Relaxed structures: Cmcm Sr2Ta2O7(010) on Im-3 IrP3(110)

2 cells of Sr2Ta2O7(010) on 1 of IrP3(110), with [101] along [1-1-1]; the film is strained by +1.4% and −0.3% in the plane and −0.2% along its normal. The learned potential PET-MAD placed the film on the substrate, for up to three pairs of terminations. DFT then relaxed up to 6 Å on each side of the interface, with the rest of the substrate held and the rest of the film rigid, and the same atoms of each slab alone.

The interface (16 Ir, 56 O, 48 P, 16 Sr and 16 Ta atoms), relaxed in r2SCAN+rVV10:
152
Lattice="6.9451 0 0 -2.315 6.5479 0 0 0 64" pbc="T T F"
Ir 3.526 0.059 7.603
P 2.428 1.898 8.142
P 4.025 3.401 8.216
P 0.107 4.897 8.535
P 4.697 0.246 9.419
P 5.781 2.177 9.412
Ir 1.156 1.664 10.129
P -1.263 5.834 10.072
P 1.376 3.976 10.208
Ir 3.528 4.891 10.17
P 3.256 1.212 11.026
P 4.554 3.036 11.078
P 0.049 4.879 11.767
P 0.033 1.418 12.196
P 3.316 6.042 12.197
Ir 3.473 0 13.007
Ir -1.157 3.274 13.007
P 1.318 0.499 13.795
P 4.599 5.139 13.795
P 4.599 1.659 14.227
P 0.031 3.523 15.016
P 1.318 5.344 15.016
Ir 1.157 1.637 15.842
P 3.312 2.569 15.804
Ir 3.473 4.911 15.842
P 5.949 0.705 15.88
P -1.318 4.478 16.668
P -0.031 6.298 16.668
P 4.661 1.615 17.457
P 0.997 2.775 17.889
P 2.346 4.683 17.889
Ir 3.473 0 18.677
Ir -1.157 3.274 18.677
P 2.284 1.865 19.466
P 3.633 3.773 19.466
P -0.031 4.933 19.898
P 4.661 0.249 20.686
P 5.949 2.07 20.686
Ir 1.157 1.637 21.513
Ir 3.473 4.911 21.513
P -1.318 5.843 21.475
P 1.318 3.979 21.55
P 3.312 1.204 22.339
P 4.599 3.025 22.339
P 0.031 4.889 23.127
P 0.031 1.409 23.559
P 3.312 6.049 23.559
Ir 1.154 6.545 24.332
Ir 5.785 3.267 24.356
P 1.318 0.495 25.159
P 4.604 5.147 25.16
P 4.573 1.675 25.572
P 1.321 5.292 26.271
P 0.02 3.463 26.366
Ir 1.172 1.633 27.227
P 3.304 2.626 27.165
Ir 3.429 4.964 27.202
P 5.907 0.774 27.258
P 0.109 6.162 27.949
P -1.355 4.464 28.053
P 4.626 1.783 28.835
P 1.863 4.973 29.087
P 1.002 2.933 29.208
Ir -1.112 3.311 29.972
Sr 4.069 6.522 31.06
O 4.285 4.098 31.565
O 1.747 0.678 31.72
O -0.576 2.384 31.868
O 1.972 5.795 32.086
Sr 1.849 3.248 32.158
Ta 2.905 0.029 32.98
Ta 5.203 3.331 33.027
O 3.851 1.856 33.253
O -0.45 4.84 33.287
O 1.7 0.845 34.624
O 4.05 4.211 34.57
O -0.718 2.513 34.681
O 1.633 5.91 34.766
Ta 0.546 1.685 35.859
Sr 4.001 1.711 35.89
Sr -0.598 4.984 35.89
Ta 2.864 5.003 35.862
O 1.715 3.338 35.998
O 6.355 0.057 36.104
O 1.71 0.889 37.356
O -0.604 2.521 37.354
O 4.025 4.163 37.356
O 1.711 5.795 37.354
O 4.025 1.706 38.634
O -0.605 4.98 38.634
Ta 2.869 0.068 38.84
Sr 6.342 0.068 38.818
Sr 1.712 3.342 38.818
Ta 5.184 3.342 38.84
O 1.673 0.897 40.061
O -0.561 2.509 40.056
O 3.988 4.17 40.061
O 1.754 5.783 40.056
O 6.341 0.07 41.425
O 1.711 3.344 41.425
Ta 0.554 1.707 41.698
Ta 2.869 4.981 41.698
O 1.666 0.933 42.969
O -0.555 2.477 42.973
O 3.981 4.207 42.969
O 1.76 5.751 42.973
Sr 4.029 1.705 43.117
Sr -0.601 4.979 43.117
Sr 0.555 1.704 45.148
Sr 2.87 4.978 45.148
O 5.14 0.932 45.299
O 2.918 2.475 45.293
O 0.51 4.207 45.299
O -1.712 5.75 45.293
Ta 4.025 1.703 46.569
Ta -0.605 4.977 46.569
O 2.866 0.07 46.842
O 5.181 3.344 46.842
O 5.143 0.898 48.21
O 2.911 2.509 48.211
O 0.513 4.172 48.21
O -1.719 5.783 48.211
Sr 2.869 0.068 49.448
Ta 6.342 0.069 49.427
Ta 1.712 3.343 49.427
Sr 5.184 3.342 49.448
O 0.554 1.705 49.632
O 2.869 4.979 49.632
O 5.183 0.884 50.914
O 2.867 2.526 50.916
O 0.553 4.158 50.914
O -1.763 5.8 50.916
O 2.868 0.069 52.194
O 5.183 3.343 52.194
Sr 0.559 1.707 52.401
Ta 4.03 1.71 52.394
Ta -0.6 4.983 52.394
Sr 2.874 4.981 52.401
O 5.205 0.871 53.626
O 2.841 2.543 53.618
O 0.575 4.144 53.626
O -1.789 5.817 53.618
O 0.553 1.706 55.004
O 2.868 4.98 55.004
Ta 6.348 0.064 55.342
Ta 1.718 3.338 55.342
Sr 2.881 0.059 55.977
Sr 5.196 3.333 55.977
O 2.902 2.499 56.446
O -1.728 5.773 56.446
O 5.17 0.894 56.46
O 0.54 4.168 56.46

The strained slab of Cmcm Sr2Ta2O7(010) alone (56 O, 16 Sr and 16 Ta atoms), relaxed in r2SCAN+rVV10:
88
Lattice="6.9451 0 0 -2.315 6.5479 0 0 0 38.4" pbc="T T F"
O -0.749 2.642 6.833
O 1.569 5.919 6.833
O 1.535 1.025 6.995
O 3.855 4.306 6.995
Sr 6.153 0.22 7.332
Sr 1.526 3.492 7.305
Ta 2.758 0.165 8.034
Ta 5.074 3.44 8.034
O 3.975 1.76 8.368
O -0.645 5.027 8.37
O -0.617 2.542 9.679
O 1.706 5.828 9.68
O 1.757 0.868 9.812
O 4.076 4.147 9.812
Ta 0.522 1.747 10.966
Sr 3.996 1.747 10.97
Sr -0.634 5.021 10.971
Ta 2.838 5.022 10.966
O 1.674 3.386 11.144
O 6.306 0.111 11.151
O 1.683 0.925 12.455
O -0.631 2.557 12.453
O 3.998 4.199 12.455
O 1.684 5.831 12.453
O 3.998 1.743 13.733
O -0.632 5.017 13.733
Ta 2.842 0.105 13.939
Sr 6.315 0.105 13.917
Sr 1.685 3.379 13.917
Ta 5.157 3.379 13.939
O 1.646 0.933 15.16
O -0.588 2.545 15.155
O 3.961 4.207 15.16
O 1.727 5.819 15.155
O 6.314 0.106 16.523
O 1.684 3.38 16.523
Ta 0.527 1.743 16.797
Ta 2.842 5.017 16.797
O 1.639 0.969 18.068
O -0.582 2.514 18.072
O 3.954 4.243 18.068
O 1.733 5.788 18.072
Sr 4.002 1.741 18.216
Sr -0.628 5.015 18.216
Sr 0.529 1.74 20.247
Sr 2.844 5.014 20.247
O 5.113 0.969 20.398
O 2.891 2.512 20.392
O 0.483 4.243 20.398
O -1.739 5.786 20.392
Ta 3.998 1.74 21.668
Ta -0.632 5.014 21.668
O 2.839 0.106 21.941
O 5.154 3.38 21.941
O 5.116 0.935 23.309
O 2.884 2.545 23.31
O 0.486 4.209 23.309
O -1.746 5.819 23.31
Sr 2.842 0.105 24.547
Ta 6.315 0.105 24.526
Ta 1.685 3.379 24.526
Sr 5.157 3.379 24.547
O 0.527 1.741 24.731
O 2.842 5.015 24.731
O 5.157 0.92 26.013
O 2.84 2.562 26.015
O 0.527 4.194 26.013
O -1.79 5.836 26.015
O 2.841 0.106 27.293
O 5.156 3.38 27.293
Sr 0.532 1.744 27.499
Ta 4.003 1.746 27.493
Ta -0.627 5.02 27.493
Sr 2.847 5.018 27.499
O 5.178 0.907 28.724
O 2.814 2.579 28.717
O 0.548 4.181 28.724
O -1.816 5.853 28.717
O 0.526 1.742 30.103
O 2.842 5.016 30.103
Ta 6.321 0.1 30.441
Ta 1.691 3.374 30.441
Sr 2.854 0.096 31.076
Sr 5.169 3.37 31.076
O 2.875 2.535 31.544
O -1.755 5.809 31.544
O 5.143 0.93 31.559
O 0.513 4.204 31.559
